Relaxed structures from a DFT study of the gas-phase reaction Si(CH3)2(N(CH3)2)2 + Si(O)(OSiH3)2 → Si(CH3)2(N(CH3)2)(OSi(OSiH3)2(N(CH3)2)); second reactant: a molecular model of a silanone, surface modeled: silica

They can include metastable forms and fragments. Learned potentials proposed many of the starting structures.

The reactants' complex (6 C, 24 H, 2 N, 3 O and 4 Si atoms, singlet), relaxed in ωB97X-D3(BJ):
39
pbc="F F F"
C -0.124 1.928 0.5
H -0.976 2.485 0.916
H -0.096 2.058 -0.588
H 0.809 2.323 0.926
N -0.242 0.485 0.828
C -0.465 0.323 2.291
H -1.472 0.674 2.565
H -0.352 -0.734 2.556
H 0.283 0.912 2.839
Si -1.634 -0.332 -0.126
C -2.094 -1.889 0.76
H -1.199 -2.501 0.939
H -2.594 -1.674 1.717
H -2.803 -2.453 0.132
C -3.025 0.912 -0.032
H -2.847 1.844 -0.587
H -3.925 0.439 -0.455
H -3.256 1.178 1.012
N -1.175 -0.594 -1.737
C -1.13 0.452 -2.741
H -1.624 0.118 -3.671
H -0.088 0.726 -2.99
H -1.652 1.357 -2.399
C -0.574 -1.841 -2.196
H -1.151 -2.251 -3.045
H 0.466 -1.675 -2.522
H -0.534 -2.577 -1.385
O 1.024 -1.943 0.513
Si 1.332 -0.447 0.389
O 1.73 0.258 -1.04
Si 3.04 1.135 -1.484
H 2.994 1.294 -2.96
H 4.307 0.463 -1.098
H 2.997 2.486 -0.861
O 2.397 0.222 1.464
Si 3.22 -0.622 2.618
H 4.081 0.359 3.33
H 2.281 -1.223 3.6
H 4.072 -1.677 2.021
